Relaxed point defects in Mo3Zn3N (Fd-3m)

Each is one defect in a periodic cell, named by the atoms that it adds and removes. Nearby atoms may have rearranged, and its site needn't be the most stable one. Unless it was free, the lattice is the bulk crystal's, which may come from another functional.

One interstitial O atom (Mo48N16OZn48), relaxed in PBEsol with the lattice free:
113
Lattice="-0.0159 -0.0159 -11.2205 11.2205 -0.0159 0.0159 0.0159 -11.2205 -0.0159" pbc="T T T"
Zn 0.008 -11.231 -11.231
Zn 2.833 -8.406 -11.186
N 8.394 -8.427 -11.209
N 2.813 -2.846 -11.209
Zn 2.362 -10.784 -10.771
Zn 0.455 -8.877 -10.771
Zn 7.954 -5.179 -10.77
Zn 6.061 -3.285 -10.77
Mo 9.809 -7.037 -10.483
Mo 4.203 -1.431 -10.483
Mo 4.888 -9.84 -9.824
Mo 9.149 -9.839 -9.833
Mo 7.002 -7.698 -9.817
Mo 1.4 -6.352 -9.824
Mo 3.542 -4.238 -9.817
Mo 10.474 -4.242 -9.812
Mo 1.401 -2.091 -9.833
Mo 6.997 -0.766 -9.812
Mo 4.206 -7.033 -9.162
Mo 9.807 -1.433 -9.161
Zn 0.453 -10.787 -8.883
Zn 2.35 -8.89 -8.868
Zn 6.058 -5.182 -8.873
Zn 7.954 -3.285 -8.876
N 5.598 -8.436 -8.413
Zn 11.218 -8.448 -8.418
N 2.803 -5.641 -8.413
Zn 8.408 -5.632 -8.422
N -0.005 -2.824 -8.436
Zn 5.607 -2.832 -8.422
Zn 2.791 -0.021 -8.418
N 8.4 -0.024 -8.42
Zn 8.867 -7.98 -7.982
Zn 10.76 -6.096 -7.959
Zn 3.26 -2.373 -7.982
Zn 5.144 -0.48 -7.959
Mo 7.009 -9.84 -7.703
Mo 1.4 -4.231 -7.703
Mo 9.802 -10.499 -7.024
Mo 4.199 -9.171 -7.014
Mo 2.068 -7.04 -7.014
Mo 6.347 -7.033 -7.021
Mo 4.206 -4.893 -7.021
Mo 9.809 -3.572 -7.018
Mo 0.74 -1.438 -7.024
Mo 7.668 -1.431 -7.018
Mo 1.398 -9.842 -6.39
Mo 7.002 -4.238 -6.357
Zn 10.767 -7.969 -6.086
Zn 8.867 -6.073 -6.075
Zn 5.167 -2.373 -6.075
Zn 3.271 -0.473 -6.086
N 2.781 -8.458 -5.596
Zn 8.371 -8.406 -5.648
N 5.598 -5.641 -5.618
Zn 11.218 -5.637 -5.606
Zn 2.833 -2.868 -5.648
N 8.394 -2.846 -5.628
Zn 5.603 -0.021 -5.606
N 11.196 -0.044 -5.643
Zn 7.956 -10.784 -5.177
Zn 6.053 -8.89 -5.165
Zn 2.35 -5.187 -5.165
Zn 0.455 -3.284 -5.177
Mo 4.199 -7.04 -4.883
Mo 9.791 -1.448 -4.926
Mo 10.365 -9.763 -4.292
Mo 1.477 -0.874 -4.292
Mo 3.575 -9.842 -4.213
Mo 1.398 -7.665 -4.213
Mo 7.009 -6.352 -4.215
Mo 4.888 -4.231 -4.215
Mo 9.149 -4.222 -4.216
Mo 7.018 -2.091 -4.216
Mo 9.802 -7.031 -3.555
Mo 4.209 -1.438 -3.555
O 0.594 -10.645 -3.409
Zn 6.068 -10.787 -3.268
Zn 7.956 -8.877 -3.27
Zn 0.453 -5.172 -3.268
Zn 2.362 -3.284 -3.27
Zn 8.416 -11.231 -2.823
Zn 5.619 -8.432 -2.813
N 11.211 -8.396 -2.79
Zn 2.807 -5.621 -2.813
N 8.416 -5.618 -2.81
Zn 0.008 -2.823 -2.823
N 5.621 -2.824 -2.81
N 2.844 -0.028 -2.79
Zn 3.287 -7.953 -2.361
Zn 5.16 -6.08 -2.354
Zn 8.859 -2.38 -2.363
Zn 10.675 -0.565 -2.254
Mo 7.013 -4.226 -2.068
Mo 1.493 -9.747 -1.96
Mo 4.225 -10.483 -1.397
Mo 9.807 -9.113 -1.386
Mo 0.756 -7.015 -1.397
Mo 7.684 -7.021 -1.404
Mo 9.823 -4.878 -1.401
Mo 4.219 -3.556 -1.404
Mo 2.127 -1.432 -1.386
Mo 6.362 -1.417 -1.401
Mo 7.034 -9.823 -0.743
Mo 1.417 -4.206 -0.743
Zn 5.183 -7.964 -0.461
Zn 3.276 -6.057 -0.461
Zn 10.785 -2.38 -0.438
Zn 8.859 -0.455 -0.438
N 0.011 -5.603 -0.01
Zn 5.623 -5.616 -0.003
Zn 8.428 -2.812 -0.007
N 5.621 -0.008 0.006
